Relaxed surfaces of Hg3S2SiF6 (P-3m1)

Miller indices refer to the conventional cell with roughly a = 7.3 Å, c = 4.5 Å. A slab's termination, or an adsorbate's site, needn't be the most stable one. Unless it was free, the lattice is the bulk crystal's, which may come from another functional.

A (0001) slab (18 F, 9 Hg, 6 S and 3 Si atoms), relaxed in r2SCAN+rVV10:
36
Lattice="7.2139 0 0 -3.607 6.2474 0 0 0 25.3825" pbc="T T F"
S 3.607 2.082 7.203
F 0 1.396 7.288
F -2.398 5.549 7.288
F 2.398 5.549 7.288
Si 0 0 8.252
Hg 3.607 0.008 8.383
Hg 1.81 3.12 8.383
Hg 5.404 3.12 8.383
F 1.204 0.695 9.235
F 6.01 0.695 9.235
F 3.607 4.858 9.235
S 0 4.165 9.549
S 3.607 2.082 11.506
F 0 1.399 11.725
F -2.395 5.548 11.725
F 2.395 5.548 11.725
Si 0 0 12.691
Hg 3.607 0 12.691
Hg -1.803 3.124 12.691
Hg 1.803 3.124 12.691
F 1.212 0.699 13.658
F 6.002 0.699 13.658
F 3.607 4.848 13.658
S 0 4.165 13.876
S 3.607 2.082 15.833
F 0 1.39 16.148
F -2.403 5.553 16.148
F 2.403 5.553 16.148
Hg -1.797 3.127 17
Hg 1.797 3.127 17
Hg 0 6.24 17
Si 0 0 17.131
F 1.209 0.698 18.095
F 6.005 0.698 18.095
F 3.607 4.851 18.095
S 0 4.165 18.18

A (0001) slab (30 F, 15 Hg, 10 S and 5 Si atoms), relaxed in r2SCAN+rVV10 with the first 20 atoms held:
60
Lattice="7.2139 0 0 -3.607 6.2474 0 0 0 34.3155" pbc="T T F"
F 1.207 0.697 13.656
F 6.007 0.697 13.656
F 3.607 4.854 13.656
S 0 4.165 13.846
S 3.607 2.082 16.003
F 0 1.394 16.193
F -2.4 5.551 16.193
F 2.4 5.551 16.193
Si 0 0 17.158
Hg 3.607 0 17.158
Hg -1.803 3.124 17.158
Hg 1.803 3.124 17.158
F 1.207 0.697 18.122
F 6.007 0.697 18.122
F 3.607 4.854 18.122
S 0 4.165 18.312
S 3.607 2.082 20.47
F 0 1.394 20.66
F -2.4 5.551 20.66
F 2.4 5.551 20.66
S 3.607 2.082 7.174
F 0 1.396 7.266
F -2.398 5.55 7.266
F 2.398 5.55 7.266
Si 0 0 8.231
Hg 3.607 0.006 8.352
Hg 1.809 3.121 8.352
Hg 5.405 3.121 8.352
F 1.204 0.695 9.214
F 6.009 0.695 9.214
F 3.607 4.857 9.214
S 0 4.165 9.519
S 3.607 2.082 11.495
F 0 1.399 11.717
F -2.396 5.548 11.717
F 2.396 5.548 11.717
Si 0 0 12.686
Hg 3.607 0.001 12.675
Hg 1.804 3.123 12.675
Hg 5.41 3.123 12.675
Si 0 0 21.629
Hg -1.803 3.124 21.641
Hg 1.803 3.124 21.641
Hg 0 6.246 21.641
F 1.211 0.699 22.598
F 6.003 0.699 22.598
F 3.607 4.849 22.598
S 0 4.165 22.821
S 3.607 2.082 24.796
F 0 1.391 25.102
F -2.402 5.552 25.102
F 2.402 5.552 25.102
Hg -1.798 3.127 25.964
Hg 1.798 3.127 25.964
Hg 0 6.241 25.964
Si 0 0 26.084
F 1.209 0.698 27.05
F 6.005 0.698 27.05
F 3.607 4.852 27.05
S 0 4.165 27.142
